Relaxed structures from a DFT study of H2S adsorbed on hydroxylated wurtzite ZnO(10-10), with 3.0 terminal OH, 3.0 bridging OH and 3.0 H2O per nm²

They can include metastable forms and reference structures, such as a clean host or a free molecule. Learned potentials proposed many of the starting structures, and made any amorphous part.

A slab (H34O80SZn64), relaxed in r2SCAN+rVV10 with the first 88 atoms held:
179
Lattice="12.9027 0 0 0 10.3924 0 0 0 31" pbc="T T F"
H 1.854 4.167 5.003
H 8.318 4.17 5.008
H 1.847 9.373 5
H 8.319 9.37 5.009
H 6.069 4.037 5.57
H 12.515 4.037 5.569
H 6.075 9.238 5.571
H 12.517 9.236 5.568
O 1.286 4.003 5.761
O 5.088 4.026 5.765
O 7.744 4.007 5.762
O 11.533 4.026 5.764
O 1.282 9.206 5.76
O 5.092 9.226 5.764
O 7.747 9.205 5.763
O 11.533 9.224 5.76
H 4.942 3.122 6.176
H 11.389 3.121 6.174
H 4.946 8.321 6.171
H 11.388 8.32 6.169
H 1.544 2.453 6.562
H 7.999 2.456 6.565
H 1.546 7.647 6.561
H 8.002 7.651 6.565
O 4.84 1.925 7.349
O 11.291 1.925 7.347
Zn 1.596 5.087 7.326
Zn 8.048 5.091 7.327
O 4.841 7.121 7.347
O 11.292 7.121 7.347
Zn 1.595 10.286 7.326
Zn 8.048 10.287 7.33
Zn 4.858 0.016 7.388
Zn 11.307 0.016 7.384
O 1.598 1.899 7.387
O 8.049 1.902 7.389
Zn 4.857 5.213 7.388
Zn 11.308 5.212 7.388
O 1.599 7.095 7.386
O 8.051 7.097 7.39
Zn 3.285 2.573 8.286
Zn 6.37 2.577 8.334
Zn 9.738 2.574 8.288
Zn 12.822 2.575 8.333
O 3.223 4.545 8.29
O 9.675 4.546 8.292
Zn 3.287 7.769 8.285
Zn 6.372 7.772 8.333
Zn 9.739 7.77 8.288
Zn 12.823 7.772 8.332
O 3.223 9.742 8.289
O 9.676 9.742 8.292
O 0.008 4.541 8.365
O 6.46 4.542 8.366
O 0.007 9.737 8.365
O 6.46 9.737 8.367
O 3.217 1.942 10.145
O 9.669 1.943 10.146
O 3.217 7.139 10.144
O 9.669 7.139 10.147
O 0 1.941 10.18
O 6.451 1.942 10.181
Zn 0.002 5.164 10.217
Zn 3.221 5.161 10.169
Zn 6.453 5.164 10.218
Zn 9.673 5.161 10.171
O 0 7.138 10.18
O 6.451 7.138 10.181
Zn 0.001 10.359 10.217
Zn 3.221 10.357 10.169
Zn 6.452 10.36 10.218
Zn 9.673 10.357 10.171
Zn 1.617 2.58 11.08
Zn 4.825 2.575 11.082
Zn 8.068 2.58 11.08
Zn 11.278 2.576 11.082
O 1.624 4.546 11.136
O 4.824 4.545 11.131
O 8.075 4.546 11.136
O 11.277 4.545 11.132
Zn 1.617 7.777 11.079
Zn 4.826 7.771 11.081
Zn 8.068 7.777 11.08
Zn 11.279 7.772 11.082
O 1.623 9.742 11.136
O 4.824 9.74 11.131
O 8.075 9.743 11.136
O 11.276 9.74 11.132
O 1.595 1.963 12.953
O 4.84 1.959 12.956
O 8.05 1.964 12.953
O 11.296 1.96 12.957
Zn 1.606 5.189 12.991
Zn 4.837 5.183 12.984
Zn 8.06 5.19 12.988
Zn 11.296 5.184 12.985
O 1.595 7.158 12.952
O 4.839 7.155 12.954
O 8.049 7.158 12.951
O 11.298 7.157 12.959
Zn 1.606 10.386 12.99
Zn 4.837 10.379 12.984
Zn 8.056 10.388 12.986
Zn 11.296 10.38 12.983
Zn 3.215 2.583 13.878
Zn 6.447 2.579 13.914
Zn 9.67 2.586 13.874
Zn 12.901 2.582 13.92
O 0.001 4.56 13.937
O 3.219 4.556 13.905
O 6.453 4.556 13.921
O 9.675 4.558 13.903
Zn 0.002 7.773 13.926
Zn 3.214 7.779 13.878
Zn 6.446 7.777 13.908
Zn 9.669 7.778 13.871
O 0.001 9.752 13.932
O 3.219 9.752 13.903
O 6.452 9.754 13.924
O 9.672 9.751 13.895
Zn 9.74 0 15.733
O 3.206 1.957 15.724
O 9.664 1.964 15.723
Zn 9.751 5.19 15.748
O 3.207 7.156 15.722
O 9.66 7.156 15.721
O 6.447 1.963 15.79
O 12.896 1.965 15.798
Zn 3.296 5.193 15.754
Zn 6.38 5.185 15.778
Zn 12.837 5.189 15.799
O 6.445 7.157 15.781
O 12.9 7.164 15.808
Zn 3.298 10.386 15.751
Zn 6.378 10.384 15.783
Zn 12.838 10.385 15.789
Zn 4.812 2.628 16.699
Zn 11.267 2.641 16.702
O 1.617 4.512 16.698
O 4.834 4.535 16.724
O 8.069 4.513 16.687
O 11.28 4.55 16.748
Zn 8.064 7.708 16.746
Zn 4.814 7.825 16.696
Zn 11.262 7.828 16.692
O 1.62 9.71 16.69
O 4.832 9.734 16.73
O 8.069 9.713 16.685
O 11.273 9.741 16.724
Zn 1.621 2.506 16.768
Zn 8.07 2.506 16.759
Zn 1.626 7.704 16.789
H 1.674 5.06 17.527
H 8.111 5.065 17.511
H 1.658 10.226 17.534
H 8.12 10.268 17.51
H 11.147 0.518 17.827
H 4.729 0.541 17.916
H 4.765 5.737 17.907
H 11.155 5.746 17.928
O 1.933 1.446 18.344
O 4.582 1.445 18.32
O 8.384 1.42 18.321
O 11.038 1.408 18.298
O 1.985 6.59 18.317
O 4.616 6.639 18.316
O 8.362 6.628 18.317
O 10.976 6.651 18.327
H 10.06 1.436 18.511
H 3.597 1.46 18.512
H 3.626 6.642 18.494
H 9.98 6.651 18.49
H 7.813 1.578 19.077
H 1.415 1.665 19.122
H 7.793 6.795 19.073
H 1.506 6.882 19.099
H 12.39 10.002 19.355
H 12.009 8.108 19.606
S 0.055 8.977 20.012

A slab (H34O80SZn64), relaxed in r2SCAN+rVV10 with the first 88 atoms held:
179
Lattice="12.9027 0 0 0 10.3924 0 0 0 31" pbc="T T F"
H 1.854 4.167 5.003
H 8.318 4.17 5.008
H 1.847 9.373 5
H 8.319 9.37 5.009
H 6.069 4.037 5.57
H 12.515 4.037 5.569
H 6.075 9.238 5.571
H 12.517 9.236 5.568
O 1.286 4.003 5.761
O 5.088 4.026 5.765
O 7.744 4.007 5.762
O 11.533 4.026 5.764
O 1.282 9.206 5.76
O 5.092 9.226 5.764
O 7.747 9.205 5.763
O 11.533 9.224 5.76
H 4.942 3.122 6.176
H 11.389 3.121 6.174
H 4.946 8.321 6.171
H 11.388 8.32 6.169
H 1.544 2.453 6.562
H 7.999 2.456 6.565
H 1.546 7.647 6.561
H 8.002 7.651 6.565
O 4.84 1.925 7.349
O 11.291 1.925 7.347
Zn 1.596 5.087 7.326
Zn 8.048 5.091 7.327
O 4.841 7.121 7.347
O 11.292 7.121 7.347
Zn 1.595 10.286 7.326
Zn 8.048 10.287 7.33
Zn 4.858 0.016 7.388
Zn 11.307 0.016 7.384
O 1.598 1.899 7.387
O 8.049 1.902 7.389
Zn 4.857 5.213 7.388
Zn 11.308 5.212 7.388
O 1.599 7.095 7.386
O 8.051 7.097 7.39
Zn 3.285 2.573 8.286
Zn 6.37 2.577 8.334
Zn 9.738 2.574 8.288
Zn 12.822 2.575 8.333
O 3.223 4.545 8.29
O 9.675 4.546 8.292
Zn 3.287 7.769 8.285
Zn 6.372 7.772 8.333
Zn 9.739 7.77 8.288
Zn 12.823 7.772 8.332
O 3.223 9.742 8.289
O 9.676 9.742 8.292
O 0.008 4.541 8.365
O 6.46 4.542 8.366
O 0.007 9.737 8.365
O 6.46 9.737 8.367
O 3.217 1.942 10.145
O 9.669 1.943 10.146
O 3.217 7.139 10.144
O 9.669 7.139 10.147
O 0 1.941 10.18
O 6.451 1.942 10.181
Zn 0.002 5.164 10.217
Zn 3.221 5.161 10.169
Zn 6.453 5.164 10.218
Zn 9.673 5.161 10.171
O 0 7.138 10.18
O 6.451 7.138 10.181
Zn 0.001 10.359 10.217
Zn 3.221 10.357 10.169
Zn 6.452 10.36 10.218
Zn 9.673 10.357 10.171
Zn 1.617 2.58 11.08
Zn 4.825 2.575 11.082
Zn 8.068 2.58 11.08
Zn 11.278 2.576 11.082
O 1.624 4.546 11.136
O 4.824 4.545 11.131
O 8.075 4.546 11.136
O 11.277 4.545 11.132
Zn 1.617 7.777 11.079
Zn 4.826 7.771 11.081
Zn 8.068 7.777 11.08
Zn 11.279 7.772 11.082
O 1.623 9.742 11.136
O 4.824 9.74 11.131
O 8.075 9.743 11.136
O 11.276 9.74 11.132
O 1.596 1.962 12.953
O 4.84 1.959 12.956
O 8.049 1.961 12.952
O 11.295 1.959 12.957
Zn 1.608 5.189 12.99
Zn 4.838 5.182 12.984
Zn 8.059 5.19 12.988
Zn 11.294 5.183 12.985
O 1.597 7.158 12.95
O 4.841 7.154 12.953
O 8.049 7.159 12.95
O 11.296 7.156 12.958
Zn 1.605 10.386 12.99
Zn 4.841 10.379 12.983
Zn 8.062 10.385 12.991
Zn 11.293 10.38 12.984
Zn 3.215 2.583 13.877
Zn 6.448 2.579 13.913
Zn 9.668 2.581 13.875
Zn 12.9 2.58 13.919
O 0.002 4.558 13.93
O 3.22 4.555 13.904
O 6.453 4.556 13.923
O 9.672 4.554 13.9
Zn 0.002 7.775 13.918
Zn 3.216 7.778 13.874
Zn 6.446 7.776 13.911
Zn 9.667 7.781 13.869
O 0 9.754 13.935
O 3.221 9.751 13.899
O 6.454 9.754 13.926
O 9.677 9.754 13.912
O 3.207 1.954 15.723
O 9.663 1.956 15.723
Zn 9.746 5.192 15.744
O 3.211 7.157 15.718
O 9.652 7.158 15.717
Zn 3.305 10.383 15.744
O 6.445 1.961 15.789
O 12.894 1.96 15.796
Zn 3.297 5.194 15.753
Zn 6.38 5.188 15.781
Zn 12.842 5.191 15.791
O 0.001 7.165 15.797
O 6.443 7.16 15.785
Zn 6.383 10.381 15.786
Zn 9.757 10.384 15.761
Zn 12.83 10.38 15.793
Zn 4.812 2.63 16.695
Zn 11.264 2.649 16.691
O 1.618 4.51 16.692
O 4.833 4.536 16.725
O 8.068 4.513 16.685
O 11.281 4.554 16.728
Zn 4.812 7.825 16.701
Zn 11.26 7.809 16.683
O 1.624 9.71 16.686
O 4.833 9.736 16.734
O 8.072 9.712 16.695
Zn 1.621 2.506 16.759
Zn 8.069 2.508 16.754
Zn 1.627 7.697 16.783
Zn 8.062 7.705 16.756
O 11.287 9.729 16.765
H 1.675 5.068 17.518
H 8.113 5.068 17.51
H 1.66 10.234 17.522
H 8.117 10.265 17.52
H 4.719 0.54 17.91
H 11.157 0.59 17.93
H 4.754 5.74 17.915
H 11.162 5.746 17.927
O 4.576 1.446 18.318
O 8.373 1.433 18.324
O 11.011 1.492 18.328
O 1.972 6.577 18.308
O 4.599 6.643 18.32
O 8.356 6.616 18.317
O 10.995 6.651 18.322
O 1.907 1.461 18.359
H 3.595 1.468 18.516
H 10.025 1.5 18.518
H 3.607 6.641 18.498
H 10.008 6.653 18.503
H 12.183 9.247 18.765
H 7.803 1.599 19.08
H 1.391 1.756 19.115
H 7.784 6.779 19.072
H 1.435 6.859 19.057
H 0.819 9.956 19.705
S -0.001 8.9 19.855

A slab (H34O80SZn64), relaxed in r2SCAN+rVV10 with the first 88 atoms held:
179
Lattice="12.9027 0 0 0 10.3924 0 0 0 31" pbc="T T F"
H 1.854 4.167 5.003
H 8.318 4.17 5.008
H 1.847 9.373 5
H 8.319 9.37 5.009
H 6.069 4.037 5.57
H 12.515 4.037 5.569
H 6.075 9.238 5.571
H 12.517 9.236 5.568
O 1.286 4.003 5.761
O 5.088 4.026 5.765
O 7.744 4.007 5.762
O 11.533 4.026 5.764
O 1.282 9.206 5.76
O 5.092 9.226 5.764
O 7.747 9.205 5.763
O 11.533 9.224 5.76
H 4.942 3.122 6.176
H 11.389 3.121 6.174
H 4.946 8.321 6.171
H 11.388 8.32 6.169
H 1.544 2.453 6.562
H 7.999 2.456 6.565
H 1.546 7.647 6.561
H 8.002 7.651 6.565
O 4.84 1.925 7.349
O 11.291 1.925 7.347
Zn 1.596 5.087 7.326
Zn 8.048 5.091 7.327
O 4.841 7.121 7.347
O 11.292 7.121 7.347
Zn 1.595 10.286 7.326
Zn 8.048 10.287 7.33
Zn 4.858 0.016 7.388
Zn 11.307 0.016 7.384
O 1.598 1.899 7.387
O 8.049 1.902 7.389
Zn 4.857 5.213 7.388
Zn 11.308 5.212 7.388
O 1.599 7.095 7.386
O 8.051 7.097 7.39
Zn 3.285 2.573 8.286
Zn 6.37 2.577 8.334
Zn 9.738 2.574 8.288
Zn 12.822 2.575 8.333
O 3.223 4.545 8.29
O 9.675 4.546 8.292
Zn 3.287 7.769 8.285
Zn 6.372 7.772 8.333
Zn 9.739 7.77 8.288
Zn 12.823 7.772 8.332
O 3.223 9.742 8.289
O 9.676 9.742 8.292
O 0.008 4.541 8.365
O 6.46 4.542 8.366
O 0.007 9.737 8.365
O 6.46 9.737 8.367
O 3.217 1.942 10.145
O 9.669 1.943 10.146
O 3.217 7.139 10.144
O 9.669 7.139 10.147
O 0 1.941 10.18
O 6.451 1.942 10.181
Zn 0.002 5.164 10.217
Zn 3.221 5.161 10.169
Zn 6.453 5.164 10.218
Zn 9.673 5.161 10.171
O 0 7.138 10.18
O 6.451 7.138 10.181
Zn 0.001 10.359 10.217
Zn 3.221 10.357 10.169
Zn 6.452 10.36 10.218
Zn 9.673 10.357 10.171
Zn 1.617 2.58 11.08
Zn 4.825 2.575 11.082
Zn 8.068 2.58 11.08
Zn 11.278 2.576 11.082
O 1.624 4.546 11.136
O 4.824 4.545 11.131
O 8.075 4.546 11.136
O 11.277 4.545 11.132
Zn 1.617 7.777 11.079
Zn 4.826 7.771 11.081
Zn 8.068 7.777 11.08
Zn 11.279 7.772 11.082
O 1.623 9.742 11.136
O 4.824 9.74 11.131
O 8.075 9.743 11.136
O 11.276 9.74 11.132
O 1.597 7.159 12.95
O 1.598 1.961 12.951
O 4.843 1.959 12.957
O 8.047 1.962 12.953
O 11.292 1.959 12.956
Zn 1.608 5.19 12.988
Zn 4.842 5.183 12.984
Zn 8.059 5.189 12.99
Zn 11.29 5.183 12.985
O 4.844 7.156 12.957
O 8.048 7.158 12.951
O 11.293 7.155 12.954
Zn 1.611 10.385 12.991
Zn 4.841 10.38 12.984
Zn 8.057 10.386 12.99
Zn 11.293 10.38 12.984
Zn 3.217 2.581 13.875
Zn 6.449 2.58 13.918
Zn 9.667 2.584 13.876
Zn 12.9 2.579 13.913
O 0.003 4.556 13.923
O 3.221 4.554 13.9
O 6.453 4.558 13.93
O 9.672 4.555 13.904
Zn 3.216 7.782 13.869
Zn 6.452 7.775 13.918
Zn 9.668 7.778 13.874
Zn 12.898 7.777 13.912
O 0.004 9.754 13.927
O 3.225 9.754 13.912
O 6.451 9.754 13.934
O 9.672 9.751 13.899
O 3.212 1.956 15.723
O 9.659 1.954 15.723
Zn 3.295 5.193 15.743
O 3.201 7.159 15.717
O 9.662 7.158 15.718
Zn 9.757 10.384 15.744
O 6.443 1.96 15.796
O 12.897 1.961 15.789
Zn 6.391 5.191 15.791
Zn 9.749 5.194 15.752
Zn 12.832 5.188 15.781
O 6.452 7.165 15.797
O 12.895 7.16 15.786
Zn 3.305 10.384 15.76
Zn 6.378 10.381 15.792
Zn 12.835 10.381 15.787
Zn 4.813 2.65 16.69
Zn 11.264 2.631 16.695
O 1.617 4.514 16.686
O 8.07 4.51 16.691
O 11.285 4.537 16.725
O 4.83 4.555 16.728
Zn 4.809 7.809 16.684
Zn 11.264 7.825 16.701
O 1.621 9.712 16.696
O 8.075 9.71 16.685
O 11.285 9.736 16.734
Zn 1.618 2.509 16.754
Zn 8.073 2.506 16.759
Zn 1.612 7.705 16.756
Zn 8.079 7.697 16.783
O 4.836 9.729 16.765
H 1.662 5.069 17.51
H 8.126 5.068 17.517
H 8.111 10.23 17.523
H 1.666 10.266 17.52
H 11.171 0.541 17.911
H 4.707 0.593 17.93
H 4.711 5.746 17.927
H 11.205 5.74 17.915
O 1.922 1.433 18.324
O 11.028 1.447 18.318
O 4.559 1.495 18.328
O 1.906 6.616 18.318
O 8.424 6.575 18.308
O 11.05 6.642 18.32
O 4.545 6.651 18.323
O 8.359 1.464 18.36
H 3.573 1.502 18.518
H 10.048 1.469 18.515
H 10.058 6.64 18.498
H 3.558 6.652 18.504
H 5.723 9.251 18.76
H 1.353 1.599 19.08
H 7.847 1.764 19.117
H 1.334 6.779 19.073
H 7.885 6.856 19.056
H 7.269 9.968 19.68
S 6.455 8.909 19.842

A slab (H34O80SZn64), relaxed in r2SCAN+rVV10 with the first 88 atoms held:
179
Lattice="12.9027 0 0 0 10.3924 0 0 0 31" pbc="T T F"
H 1.854 4.167 5.003
H 8.318 4.17 5.008
H 1.847 9.373 5
H 8.319 9.37 5.009
H 6.069 4.037 5.57
H 12.515 4.037 5.569
H 6.075 9.238 5.571
H 12.517 9.236 5.568
O 1.286 4.003 5.761
O 5.088 4.026 5.765
O 7.744 4.007 5.762
O 11.533 4.026 5.764
O 1.282 9.206 5.76
O 5.092 9.226 5.764
O 7.747 9.205 5.763
O 11.533 9.224 5.76
H 4.942 3.122 6.176
H 11.389 3.121 6.174
H 4.946 8.321 6.171
H 11.388 8.32 6.169
H 1.544 2.453 6.562
H 7.999 2.456 6.565
H 1.546 7.647 6.561
H 8.002 7.651 6.565
O 4.84 1.925 7.349
O 11.291 1.925 7.347
Zn 1.596 5.087 7.326
Zn 8.048 5.091 7.327
O 4.841 7.121 7.347
O 11.292 7.121 7.347
Zn 1.595 10.286 7.326
Zn 8.048 10.287 7.33
Zn 4.858 0.016 7.388
Zn 11.307 0.016 7.384
O 1.598 1.899 7.387
O 8.049 1.902 7.389
Zn 4.857 5.213 7.388
Zn 11.308 5.212 7.388
O 1.599 7.095 7.386
O 8.051 7.097 7.39
Zn 3.285 2.573 8.286
Zn 6.37 2.577 8.334
Zn 9.738 2.574 8.288
Zn 12.822 2.575 8.333
O 3.223 4.545 8.29
O 9.675 4.546 8.292
Zn 3.287 7.769 8.285
Zn 6.372 7.772 8.333
Zn 9.739 7.77 8.288
Zn 12.823 7.772 8.332
O 3.223 9.742 8.289
O 9.676 9.742 8.292
O 0.008 4.541 8.365
O 6.46 4.542 8.366
O 0.007 9.737 8.365
O 6.46 9.737 8.367
O 3.217 1.942 10.145
O 9.669 1.943 10.146
O 3.217 7.139 10.144
O 9.669 7.139 10.147
O 0 1.941 10.18
O 6.451 1.942 10.181
Zn 0.002 5.164 10.217
Zn 3.221 5.161 10.169
Zn 6.453 5.164 10.218
Zn 9.673 5.161 10.171
O 0 7.138 10.18
O 6.451 7.138 10.181
Zn 0.001 10.359 10.217
Zn 3.221 10.357 10.169
Zn 6.452 10.36 10.218
Zn 9.673 10.357 10.171
Zn 1.617 2.58 11.08
Zn 4.825 2.575 11.082
Zn 8.068 2.58 11.08
Zn 11.278 2.576 11.082
O 1.624 4.546 11.136
O 4.824 4.545 11.131
O 8.075 4.546 11.136
O 11.277 4.545 11.132
Zn 1.617 7.777 11.079
Zn 4.826 7.771 11.081
Zn 8.068 7.777 11.08
Zn 11.279 7.772 11.082
O 1.623 9.742 11.136
O 4.824 9.74 11.131
O 8.075 9.743 11.136
O 11.276 9.74 11.132
O 8.053 1.965 12.95
O 1.594 1.963 12.951
O 4.848 1.961 12.954
O 11.292 1.963 12.955
Zn 1.602 5.194 12.989
Zn 4.851 5.179 12.987
Zn 8.053 5.188 12.995
Zn 11.29 5.179 12.989
O 4.844 7.15 12.956
O 1.607 7.164 12.966
O 8.044 7.156 12.952
O 11.286 7.152 12.956
Zn 1.604 10.385 12.986
Zn 4.845 10.379 12.981
Zn 8.064 10.389 12.985
Zn 11.286 10.384 12.98
Zn 3.219 2.601 13.854
Zn 6.455 2.592 13.911
Zn 9.667 2.584 13.88
Zn 12.897 2.594 13.907
O 0.003 4.572 13.948
O 3.219 4.572 13.903
O 9.671 4.556 13.907
Zn 3.239 7.759 13.898
Zn 6.445 7.768 13.929
Zn 9.658 7.78 13.875
Zn 12.89 7.771 13.9
O 3.219 9.728 13.873
O 6.461 9.745 13.906
O 12.897 9.747 13.917
O 9.674 9.753 13.906
O 6.452 4.568 13.951
O 3.219 1.951 15.686
O 9.665 1.962 15.727
O 9.651 7.155 15.722
Zn 3.313 10.386 15.702
Zn 12.804 0.011 15.763
O 6.476 1.953 15.773
O 12.876 1.975 15.78
Zn 3.315 5.182 15.758
Zn 6.358 5.197 15.833
Zn 9.739 5.19 15.754
Zn 12.834 5.176 15.823
O 3.245 7.151 15.784
O 6.423 7.165 15.803
O 12.89 7.153 15.796
Zn 6.407 10.374 15.761
Zn 9.744 10.39 15.753
Zn 1.62 7.786 16.608
O 1.61 9.759 16.63
Zn 1.632 2.457 16.719
Zn 4.834 2.582 16.663
Zn 11.258 2.641 16.71
O 1.621 4.479 16.681
O 4.816 4.49 16.73
O 8.065 4.518 16.703
Zn 11.243 7.832 16.692
O 8.076 9.701 16.693
O 11.281 9.737 16.734
O 4.839 9.758 16.67
Zn 8.075 2.514 16.766
O 11.271 4.551 16.753
Zn 8.053 7.69 16.772
Zn 4.845 7.828 16.835
H 8.13 5.078 17.525
H 1.664 10.315 17.467
H 8.117 10.257 17.516
H 1.829 4.708 17.613
H 4.726 0.506 17.841
H 11.179 0.547 17.916
H 11.179 5.756 17.927
H 3.943 4.497 18.233
O 1.909 1.346 18.273
O 4.607 1.404 18.288
O 8.381 1.423 18.325
O 11.03 1.449 18.328
O 8.397 6.617 18.332
O 11.041 6.663 18.333
H 3.634 1.442 18.494
H 10.046 1.458 18.517
H 10.058 6.675 18.537
O 1.7 7.128 18.524
O 3.197 4.362 18.87
H 2.647 7.194 18.858
H 1.382 1.573 19.043
H 7.756 6.75 19.038
H 7.805 1.584 19.077
S 4.744 7.258 19.053
H 1.107 7.488 19.193
H 4.782 8.536 19.469
H 3.406 4.938 19.612
